Relaxed crystal structures

TaRuSb (F-43m), relaxed in r2SCAN:
{"group": "F-43m", "cell": {"a": 6.153}, "sites": [["Ta", "4a", 0, 0, 0], ["Ru", "4c", 0.25, 0.25, 0.25], ["Sb", "4b", 0.5, 0.5, 0.5]]}

MgHgTe2 (I-42d), relaxed in r2SCAN:
{"group": "I-42d", "cell": {"a": 6.509, "c": 13.093}, "sites": [["Mg", "4a", 0, 0, 0], ["Hg", "4b", 0, 0, 0.5], ["Te", "8d", 0.2428, 0.25, 0.125]]}

Ba2Ag2Te3 (C2/m), relaxed in r2SCAN:
{"group": "C2/m", "cell": {"a": 17.364, "b": 4.676, "c": 13.711, "beta": 121.5}, "sites": [["Ag", "4i", 0.0363, 0, 0.3306], ["Ag", "4i", 0.4124, 0, 0.3282], ["Ba", "4i", 0.2614, 0, 0.6551], ["Ba", "4i", 0.4036, 0, 0.0485], ["Te", "4i", 0.088, 0, 0.1616], ["Te", "4i", 0.1637, 0, 0.8189], ["Te", "4i", 0.3913, 0, 0.5259]]}

ZnGa2Te4 (I-4), relaxed in r2SCAN:
{"group": "I-4", "cell": {"a": 6.029, "c": 11.881}, "sites": [["Zn", "2a", 0, 0, 0], ["Ga", "2b", 0, 0, 0.5], ["Ga", "2c", 0, 0.5, 0.25], ["Te", "8g", 0.2352, 0.2614, 0.6326]]}

Cu4ZrTe4 (I-42m), relaxed in r2SCAN:
{"group": "I-42m", "cell": {"a": 6.029, "c": 12.29}, "sites": [["Cu", "4c", 0, 0.5, 0], ["Cu", "4e", 0, 0, 0.2348], ["Zr", "2a", 0, 0, 0], ["Te", "8i", 0.2369, 0.2369, 0.3719]]}

Cu4ZrTe4 (P-43m), relaxed in r2SCAN:
{"group": "P-43m", "cell": {"a": 6.075}, "sites": [["Zr", "1a", 0, 0, 0], ["Cu", "3d", 0.5, 0, 0], ["Cu", "1b", 0.5, 0.5, 0.5], ["Te", "4e", 0.2581, 0.2581, 0.2581]]}

NdPdBi (F-43m), relaxed in r2SCAN:
{"group": "F-43m", "cell": {"a": 6.819}, "sites": [["Nd", "4a", 0, 0, 0], ["Pd", "4c", 0.25, 0.25, 0.25], ["Bi", "4b", 0.5, 0.5, 0.5]]}
